Relaxed surfaces of Sc2Rh3Ge5 (C2/c)

Miller indices refer to the conventional cell with roughly a = 11.0 Å, b = 11.9 Å, c = 5.7 Å, beta = 117.3°. A slab's termination, or an adsorbate's site, needn't be the most stable one. Unless it was free, the lattice is the bulk crystal's, which may come from another functional.

A (001) slab (30 Ge, 18 Rh and 12 Sc atoms), relaxed in PBEsol:
60
Lattice="8.137 0 0 -0.7381 8.1035 0 0 0 28.76" pbc="T T F"
Ge 4.412 6.863 7.679
Ge 5.872 2.934 7.812
Ge 1.864 6.52 7.843
Ge 0.454 0.13 7.933
Rh 0.078 2.484 7.874
Ge 1.952 3.865 8.125
Rh 4.25 4.594 8.286
Sc 7.272 5.543 8.439
Sc 3.287 1.275 8.486
Rh 6.192 0.633 8.614
Rh 0.995 7.455 10.077
Ge 5.497 4.317 10.331
Sc 0.009 2.539 10.354
Ge 1.452 5.172 10.413
Ge 6.76 7.725 10.498
Ge 5.219 1.77 10.56
Rh 3.176 3.487 10.576
Sc 3.938 6.826 10.644
Ge 2.506 1.244 11.171
Rh 7.353 5.419 11.294
Rh 6.407 0.707 12.443
Ge 3.043 4.91 12.655
Ge 0.477 4.404 13.145
Ge 6.208 6.549 13.128
Sc 0.926 7.331 13.118
Ge 4.191 0.993 13.2
Rh 2.391 2.646 13.19
Sc 5.678 3.597 13.228
Ge 0.121 1.735 13.446
Rh 3.874 6.812 13.732
Rh 7.374 5.507 15.028
Ge 3.728 2.48 15.314
Sc 6.308 0.618 15.532
Rh 1.458 1.569 15.57
Ge 7.794 3.222 15.56
Sc 2.184 4.987 15.642
Ge 5.039 5.77 15.632
Ge 2.633 7.915 15.615
Ge 0.068 7.409 16.105
Rh 5.578 3.508 16.317
Rh 3.895 6.9 17.465
Ge 1.342 2.971 17.589
Sc 7.31 5.493 18.116
Rh 0.673 0.729 18.184
Ge 6.767 2.445 18.2
Ge 4.488 4.594 18.262
Ge 1.659 7.147 18.347
Sc 3.84 1.676 18.406
Ge 5.75 8.001 18.429
Rh 2.116 4.864 18.683
Rh 5.794 3.582 20.146
Sc 0.562 2.94 20.274
Sc 3.976 6.775 20.321
Rh 6.998 7.725 20.474
Ge 1.897 0.35 20.635
Ge 3.394 4.085 20.827
Ge 6.114 1.281 20.948
Rh 3.771 1.731 20.886
Ge 1.246 5.799 20.917
Ge 6.835 5.456 21.081

A (20-1) slab (30 Ge, 18 Rh and 12 Sc atoms), relaxed in PBEsol:
60
Lattice="8.3441 0 0 -0.3108 8.3383 0 0 0 28.6312" pbc="T T F"
Ge 2.301 4.313 7.871
Rh 6.962 0.857 8.041
Ge 1.018 0.719 8.108
Ge 6.342 3.195 8.053
Ge 2.718 6.862 8.06
Ge 5.416 7.152 8.318
Rh 4.555 4.786 8.474
Sc -0.156 6.12 8.54
Sc 3.732 1.624 8.673
Rh 0.427 3.105 8.679
Rh 1.677 7.881 10.199
Sc 6.942 0.949 10.482
Ge 4.948 3.576 10.505
Ge 7.55 4.093 10.547
Ge 1.518 1.906 10.587
Rh 5.896 6.013 10.589
Ge 4.007 7.634 10.562
Sc 2.326 4.938 10.841
Ge -0.194 6.827 11.183
Rh 3.899 1.611 11.47
Rh 0.229 2.904 12.385
Ge 4.466 6.007 12.683
Ge 5.21 0.336 13.071
Ge 2.563 2.899 13.113
Ge 0.294 5.185 13.143
Rh 6.701 6.959 13.138
Sc 1.705 7.994 13.084
Sc 5.849 3.485 13.252
Ge 7.751 0.993 13.441
Rh 2.646 5.224 13.982
Rh 3.775 1.44 14.649
Ge 7.013 5.671 15.191
Sc 0.571 3.179 15.379
Ge 6.127 1.48 15.488
Ge 3.857 3.765 15.518
Sc 4.404 7.008 15.547
Rh 7.752 8.043 15.493
Ge 1.21 6.328 15.56
Ge 1.954 0.657 15.949
Rh 6.191 3.76 16.246
Rh 2.521 5.054 17.162
Ge 6.304 8.175 17.449
Sc 4.094 1.726 17.79
Rh 0.524 0.651 18.042
Ge 4.902 4.758 18.045
Ge 7.214 2.571 18.085
Ge 1.472 3.088 18.126
Sc 7.822 5.715 18.149
Ge 2.102 7.369 18.069
Rh 4.432 7.121 18.432
Rh 5.994 3.559 19.952
Sc 2.689 5.04 19.958
Sc 6.576 0.544 20.091
Rh 1.865 1.878 20.157
Ge 0.693 7.85 20.314
Ge 5.402 5.945 20.523
Ge 0.078 3.469 20.579
Rh 7.802 5.807 20.59
Ge 3.391 8.14 20.571
Ge 4.119 2.351 20.76

A (010) slab (20 Ge, 12 Rh and 8 Sc atoms), relaxed in PBEsol:
40
Lattice="5.6835 0 0 -0.6005 9.7249 0 0 0 28.0727" pbc="T T F"
Ge 4.263 0 7.387
Ge 1.421 0 7.986
Rh 5.326 1.039 9.382
Rh 2.599 8.686 9.382
Sc 2.649 2.199 9.648
Sc -0.407 7.526 9.648
Ge 5.41 3.328 9.84
Ge 2.515 6.396 9.84
Ge 1.421 0 10.813
Rh 1.121 4.862 11.044
Rh 3.962 4.862 11.005
Ge 4.263 0 11.248
Ge 2.64 3.195 12.195
Ge -0.399 6.53 12.195
Rh 2.589 0.916 12.758
Sc 5.514 2.217 12.751
Sc 2.411 7.508 12.751
Rh -0.347 8.809 12.758
Ge 1.121 4.862 13.472
Ge 3.962 4.862 13.702
Ge 4.263 0 14.371
Ge 1.421 0 14.601
Sc 2.711 2.646 15.321
Rh -0.047 3.947 15.315
Rh 2.288 5.778 15.315
Sc 5.214 7.079 15.321
Ge -0.099 1.667 15.877
Ge 2.34 8.058 15.877
Ge 3.962 4.862 16.824
Rh 1.421 0 17.029
Rh 4.263 0 17.068
Ge 1.121 4.862 17.26
Ge 2.815 1.534 18.233
Ge 5.11 8.191 18.233
Sc -0.107 2.664 18.425
Sc 2.348 7.061 18.425
Rh 2.899 3.824 18.69
Rh 5.026 5.901 18.69
Ge 1.121 4.862 20.087
Ge 3.962 4.862 20.686

A (021) slab (30 Ge, 18 Rh and 12 Sc atoms), relaxed in PBEsol:
60
Lattice="8.3441 0 0 -3.7531 10.3114 0 0 0 26.2527" pbc="T T F"
Ge 2.125 0.018 7.715
Sc 1.769 3.054 8.055
Sc -0.213 7.758 8.119
Ge 3.388 7.557 8.324
Ge -0.37 4.923 8.408
Ge 4.623 0.018 8.642
Rh 4.902 2.36 8.667
Rh -2.812 8.575 8.837
Ge 7.298 2.489 8.927
Ge 3.971 4.541 9.006
Rh 1.947 5.741 9.039
Rh 0.746 1.033 9.541
Ge -2.156 6.561 9.808
Rh 1.664 8.522 9.955
Ge 3.046 1.65 10.06
Rh 6.096 4.216 10.294
Ge 3.885 9.513 10.287
Ge 0.398 6.6 10.614
Sc -1.159 9.242 11.07
Sc 0.831 3.737 11.186
Sc 5.717 1.108 11.274
Sc 3.664 6.594 11.343
Ge 4.043 3.712 11.587
Ge 0.658 0.944 11.998
Rh -1.341 6.017 12.212
Ge 1.644 8.551 12.413
Rh 2.935 1.772 12.509
Ge 6.627 3.615 12.596
Rh 3.941 9.351 12.794
Ge 1.003 6.018 13.12
Ge -2.616 7.874 13.133
Rh 2.79 4.541 13.458
Rh 7.549 1.809 13.744
Ge 0.104 10.277 13.657
Ge 5.087 5.341 13.84
Rh -0.272 7.875 14.041
Ge 1.483 2.637 14.255
Ge 2.688 10.18 14.666
Sc 3.067 7.298 14.91
Sc 4.768 2.472 14.979
Sc -2.444 10.155 15.067
Sc -0.454 4.65 15.182
Ge -2.011 7.292 15.638
Ge 2.846 4.379 15.966
Rh 0.635 9.676 15.959
Ge 7.438 1.931 16.193
Rh 5.067 5.37 16.297
Ge 0.543 7.331 16.445
Rh 1.394 2.547 16.712
Rh 4.784 8.151 17.214
Ge 2.76 9.351 17.247
Ge 3.186 1.091 17.326
Rh 1.199 5.317 17.416
Rh 5.582 1.221 17.585
Ge 5.861 3.563 17.611
Ge -1.243 8.969 17.845
Ge 3.343 6.335 17.929
Sc -1.4 6.134 18.134
Sc 0.371 0.526 18.197
Ge 0.015 3.562 18.538
